Relaxed point defects in Th3La2Ge5 (R-3m)

Each is one defect in a periodic cell, named by the atoms that it adds and removes. Nearby atoms may have rearranged, and its site needn't be the most stable one. Unless it was free, the lattice is the bulk crystal's, which may come from another functional.

One La vacancy (Ge35La13Th21), relaxed in r2SCAN:
69
Lattice="8.7071 7.5405 0 -10.8838 3.7703 0 -21.7677 5.027 17.7586" pbc="T T T"
Th -6.51 3.779 0.017
Th -4.345 7.529 0.012
Th -2.148 11.26 -0.001
Ge -4.258 4.967 1.725
Ge -2.137 8.731 1.724
Ge -6.498 8.837 1.696
Ge 2.203 8.772 1.709
Ge -8.761 5.064 1.765
Ge -9.872 7.133 3.038
Ge -11.111 4.978 3.055
La -4.345 2.514 3.61
La -6.489 6.279 3.573
La -2.175 6.262 3.619
La -4.331 9.997 3.589
La 0.022 10.032 3.571
La -8.653 10.065 3.576
Ge -10.887 3.797 5.34
Ge -8.734 7.534 5.33
Ge -6.533 3.767 5.408
Ge -4.336 7.528 5.414
Ge 0.016 7.512 5.397
Ge -6.503 11.319 5.389
Ge -13.113 7.562 5.463
Th -17.403 5.028 7.104
Th -13.078 5.039 7.102
Th -8.693 5.015 7.107
Th -15.255 8.813 7.125
Th -10.908 8.795 7.104
Th -6.538 8.791 7.061
Th -2.183 8.809 7.076
Ge -19.6 6.287 8.846
Ge -10.881 6.286 8.844
Ge -8.719 10.044 8.848
Ge -4.363 10.056 8.835
Ge -15.248 6.282 8.876
Ge -6.544 6.296 8.857
Ge -13.07 10.071 8.864
Th -21.78 7.541 10.611
Th -17.423 7.539 10.634
Th -8.722 7.544 10.625
Th -13.065 7.551 10.629
Th -15.24 11.322 10.627
Th -10.887 11.312 10.625
Th -6.539 11.31 10.618
Ge -17.424 5.03 12.325
Ge -23.961 8.786 12.322
Ge -19.604 8.805 12.321
Ge -15.244 8.807 12.324
Ge -10.89 8.795 12.335
Ge -17.419 12.568 12.326
Ge -13.062 12.577 12.328
La -23.946 6.289 14.208
La -19.599 6.29 14.191
La -15.249 6.29 14.19
La -21.773 10.042 14.192
La -17.423 10.05 14.184
La -13.066 10.05 14.186
La -19.594 13.848 14.187
Ge -26.086 7.535 16.11
Ge -17.42 7.529 16.078
Ge -23.914 11.285 16.101
Ge -19.647 11.288 16.073
Ge -15.244 11.328 16.102
Ge -21.763 15.127 16.067
Ge -21.788 7.542 16.165
Th -24.003 8.83 17.66
Th -19.535 8.787 17.741
Th -17.535 12.505 17.661
Th -21.768 12.702 17.669

One Th vacancy (Ge35La14Th20), relaxed in r2SCAN:
69
Lattice="8.7071 7.5405 0 -10.8838 3.7703 0 -21.7677 5.027 17.7586" pbc="T T T"
Th 4.343 7.543 0.008
Th -2.205 3.803 0.063
Th 2.216 3.807 0.072
Ge 0.004 1.234 0.332
Ge -2.16 1.305 1.742
Ge -8.709 5.073 1.725
Ge -4.349 5.064 1.699
Ge -0.009 5.072 1.7
Ge -6.465 8.807 1.696
Ge 2.119 8.803 1.686
La -8.682 2.55 3.596
La -4.342 2.521 3.57
La -10.883 6.305 3.598
La -6.531 6.289 3.562
La -8.693 10.064 3.571
La -4.374 10.079 3.594
La -2.187 6.19 3.651
Ge -10.877 3.756 5.391
Ge -6.535 3.775 5.404
Ge -8.707 7.559 5.438
Ge -4.34 7.565 5.392
Ge -0.014 7.56 5.38
Ge -6.516 11.311 5.405
Ge -13.064 7.537 5.453
Th -17.405 5.023 7.107
Th -13.059 5.026 7.124
Th -8.699 5.023 7.119
Th -15.251 8.797 7.116
Th -10.884 8.803 7.133
Th -6.525 8.806 7.123
Th -2.18 8.798 7.119
Ge -19.592 6.29 8.871
Ge -15.241 6.275 8.877
Ge -10.881 6.28 8.877
Ge -6.53 6.283 8.879
Ge -4.352 10.048 8.887
Ge -13.063 10.057 8.882
Ge -8.703 10.062 8.882
Th -21.764 7.539 10.639
Th -17.42 7.532 10.636
Th -13.06 7.534 10.626
Th -8.693 7.541 10.642
Th -15.245 11.314 10.639
Th -10.885 11.311 10.635
Th -15.246 3.773 10.651
Ge -15.237 8.778 12.321
Ge -10.88 8.8 12.305
Ge -17.428 5.027 12.354
Ge -23.93 8.777 12.378
Ge -19.604 8.772 12.367
Ge -17.409 12.562 12.354
Ge -13.067 12.581 12.368
La -21.757 10.147 14.108
La -19.57 6.258 14.165
La -15.251 6.273 14.188
La -17.413 10.048 14.197
La -13.061 10.032 14.161
La -19.603 13.816 14.188
La -15.262 13.787 14.163
Ge -15.235 11.264 16.033
Ge -21.784 15.032 16.017
Ge -26.063 7.534 16.073
Ge -17.479 7.53 16.062
Ge -23.935 11.265 16.058
Ge -19.595 11.274 16.06
Ge -23.948 15.103 17.427
Th -26.16 12.53 17.687
Th -21.739 12.535 17.695
Th -28.287 8.795 17.75

One Ge vacancy (Ge34La14Th21), relaxed in r2SCAN:
69
Lattice="8.7071 7.5405 0 -10.8838 3.7703 0 -21.7677 5.027 17.7586" pbc="T T T"
Th -2.276 3.824 0.077
Th 2.278 3.832 0.08
Th -2.175 11.197 0.075
Ge -2.148 1.27 1.663
Ge -8.735 5.044 1.658
Ge -4.375 5.038 1.714
Ge 0 4.996 1.664
Ge -6.51 8.813 1.716
Ge -2.172 8.774 1.714
Ge 2.177 8.798 1.699
La -8.705 2.518 3.578
La -4.351 2.514 3.575
La -10.884 6.283 3.565
La -6.526 6.279 3.576
La -2.175 6.29 3.576
La -8.708 10.054 3.577
La -4.359 10.054 3.577
Ge -10.876 3.775 5.427
Ge -6.528 3.767 5.43
Ge -13.06 7.534 5.425
Ge -8.712 7.545 5.426
Ge -4.352 7.54 5.429
Ge 0.001 7.542 5.43
Ge -6.531 11.309 5.43
Th -17.414 5.028 7.125
Th -13.061 5.027 7.126
Th -8.705 5.028 7.125
Th -15.239 8.797 7.122
Th -10.884 8.798 7.127
Th -6.53 8.797 7.125
Th -2.179 8.797 7.123
Ge -19.592 6.288 8.881
Ge -15.236 6.284 8.884
Ge -10.888 6.28 8.878
Ge -17.414 10.054 8.881
Ge -13.061 10.054 8.882
Ge -8.708 10.053 8.884
Ge -4.35 10.053 8.879
Th -21.766 7.542 10.637
Th -17.416 7.539 10.632
Th -13.061 7.539 10.63
Th -8.705 7.54 10.633
Th -15.239 11.312 10.632
Th -10.884 11.308 10.634
Th -6.533 11.314 10.634
Ge -17.408 5.025 12.322
Ge -15.238 8.798 12.331
Ge -10.887 8.804 12.323
Ge -17.422 12.561 12.319
Ge -23.928 8.79 12.361
Ge -19.605 8.79 12.357
Ge -13.062 12.584 12.358
La -19.526 6.245 14.122
La -21.768 10.13 14.122
La -15.309 13.784 14.118
La -15.242 6.283 14.18
La -17.414 10.057 14.178
La -13.059 10.051 14.18
La -19.592 13.823 14.173
Ge -17.457 7.546 16.047
Ge -26.086 7.551 16.045
Ge -23.93 11.27 16.045
Ge -19.599 11.272 16.044
Ge -15.211 11.346 16.043
Ge -21.796 15.104 16.045
Th -28.311 8.801 17.746
Th -26.121 12.57 17.748
Th -21.765 12.553 17.746
Th -17.403 12.576 17.75
